Relaxed surfaces of Cs3Bi2Ta3O12 (C2/m)

Miller indices refer to the conventional cell with roughly a = 12.9 Å, b = 7.5 Å, c = 9.8 Å, beta = 123.7°. A slab's termination, or an adsorbate's site, needn't be the most stable one. Unless it was free, the lattice is the bulk crystal's, which may come from another functional.

A (001) slab (8 Bi, 12 Cs, 48 O and 12 Ta atoms), relaxed in r2SCAN+rVV10 with the first 34 atoms held:
80
Lattice="7.4765 0 0 -0.0028 12.9513 0 0 0 32.7007" pbc="T T F"
O 0.91 3.225 12.502
O 5.597 3.232 12.518
O 6.985 5.652 12.502
O 1.857 9.708 12.518
O 4.647 9.701 12.502
O 3.245 12.128 12.502
Cs 3.328 1.922 13.969
Cs 7.065 8.398 13.969
O 6.98 1.528 14.265
O 1.667 5.28 14.27
O 4.812 5.282 14.265
O 3.24 8.003 14.265
O 1.072 11.758 14.265
O 5.403 11.756 14.27
Bi 3.241 6.189 15.215
Bi 6.978 12.665 15.215
Cs 6.498 3.752 16.35
Cs 2.758 10.228 16.35
Bi 2.278 1.316 17.486
Bi 6.015 7.791 17.486
O 0.707 2.223 18.436
O 3.852 2.225 18.43
O 6.015 5.977 18.436
O 0.113 8.7 18.43
O 4.444 8.698 18.436
O 2.276 12.453 18.436
Cs 2.191 5.583 18.732
Cs 5.928 12.059 18.732
O 6.01 1.853 20.199
O 4.609 4.28 20.199
O 7.398 4.273 20.182
O 2.271 8.328 20.199
O 3.659 10.748 20.182
O 0.869 10.755 20.199
Cs 6.979 12.672 9.169
Bi 6.988 4.097 9.29
Bi 3.248 10.443 9.285
O 6.981 2.289 10.273
O 1.063 4.944 10.299
O 5.43 4.942 10.295
O 3.241 8.686 10.294
O 1.71 11.364 10.274
O 4.777 11.369 10.278
Cs 6.976 8.173 10.446
Cs 3.229 2.092 10.458
O 0.889 0.511 11.956
O 5.611 0.51 11.966
O 6.985 11.075 11.981
O 3.249 4.581 12.051
O 1.84 7.009 12.058
O 4.658 7.01 12.054
Ta 6.991 1.899 12.271
Ta 1.376 5.124 12.272
Ta 5.118 5.128 12.259
Ta 3.251 8.338 12.257
Ta 1.392 11.577 12.272
Ta 5.102 11.572 12.285
Ta 0.387 2.403 20.429
Ta 4.154 2.409 20.416
Ta 6.005 5.643 20.444
Ta 0.403 8.857 20.429
Ta 4.138 8.852 20.442
Ta 2.265 12.081 20.429
O 4.598 6.971 20.647
O 7.416 6.972 20.643
O 0.893 0.518 20.744
O 3.648 0.519 20.735
O 2.271 2.906 20.72
O 6.007 9.4 20.65
Cs 6.027 11.889 22.243
Cs 2.28 5.808 22.255
O 0.069 2.617 22.427
O 4.479 2.612 22.423
O 6.015 5.295 22.407
O 0.716 9.037 22.402
O 3.826 9.038 22.406
O 2.275 11.692 22.428
Bi 6.008 3.537 23.416
Bi 2.268 9.884 23.41
Cs 2.277 1.308 23.532

A (110) slab (4 Bi, 6 Cs, 24 O and 6 Ta atoms), relaxed in r2SCAN+rVV10 with the first 14 atoms held:
40
Lattice="7.4765 0 0 2.7609 8.6028 0 0 0 28.3849" pbc="T T F"
O 3.249 2.202 12.146
O 1.092 0.407 12.353
O 5.423 0.413 12.353
O 5.597 3.083 13.269
O 8.387 3.069 13.281
Bi 9.755 8.402 13.514
Cs 3.328 4.874 14.052
O 6.98 5.279 14.333
Ta 6.987 3.276 14.633
O 6.994 1.274 14.934
Cs 3.17 1.679 15.215
Bi 6.981 6.754 15.753
O 5.588 3.484 15.986
O 8.377 3.47 15.998
O 3.242 0.235 7.439
O 3.251 3.2 8.106
Cs 6.982 2.331 8.169
Ta 3.247 1.397 8.765
Bi 3.248 4.752 9.53
O 1.72 1.244 9.826
O 4.771 1.225 9.832
O 1.712 3.97 10.625
O 4.787 3.959 10.612
O 6.988 2.393 11.037
Cs 6.965 5.859 11.513
Ta 1.362 2.206 11.634
Ta 5.135 2.208 11.631
O 5.432 6.208 16.943
O 3.245 4.511 16.999
O 8.538 6.235 16.953
Ta 5.076 4.336 17.725
Ta 1.415 4.366 17.73
Cs 7.038 1.011 17.931
O 6.983 4.266 18.166
O 1.865 2.624 18.527
O 4.638 2.599 18.529
O 4.618 5.035 19.488
O 1.862 5.053 19.492
Cs 6.931 6.668 19.852
Bi 3.242 3.436 19.994

A (20-1) slab (4 Bi, 6 Cs, 24 O and 6 Ta atoms), relaxed in r2SCAN+rVV10 with the first 16 atoms held:
40
Lattice="7.4779 0 0 -3.739 8.225 0 0 0 29.2272" pbc="T T F"
Cs 0 2.82 13.123
Ta 3.739 4.517 13.245
O 3.739 6.544 13.165
O 3.739 2.491 13.324
Cs 0 6.214 13.366
O 2.338 4.579 14.614
O 5.14 4.579 14.614
Bi 3.739 1.327 15.009
O 0 3.932 15.904
O 2.168 2.156 16.028
O 5.31 2.156 16.028
Cs 0 0 16.456
Ta -1.869 4.112 16.456
Ta 1.869 4.112 16.456
O -1.571 6.069 16.885
O 1.571 6.069 16.885
Bi -0.413 3.359 7.895
O -1.217 5.227 8.152
O 1.417 3.772 8.8
O 3.72 4.954 9.498
O 6.044 3.05 9.656
Ta -1.905 5.062 10.012
Ta 1.867 5.07 10.168
Cs 3.663 1.586 10.361
O -2.11 6.972 10.51
O 2.144 6.981 10.461
O 0.017 5.287 10.602
Bi 3.76 7.769 11.501
O 2.295 4.269 11.773
O 5.09 4.441 11.793
O 3.72 4.344 16.958
Bi -0.03 6.941 17.896
O 1.352 3.369 18.155
O -1.362 3.752 18.226
O -0.212 5.858 19.622
Ta 0.34 3.932 19.717
Cs 3.961 5.851 19.714
Cs 4.118 2.246 19.843
O 1.894 4.174 20.643
O -0.612 2.748 20.677
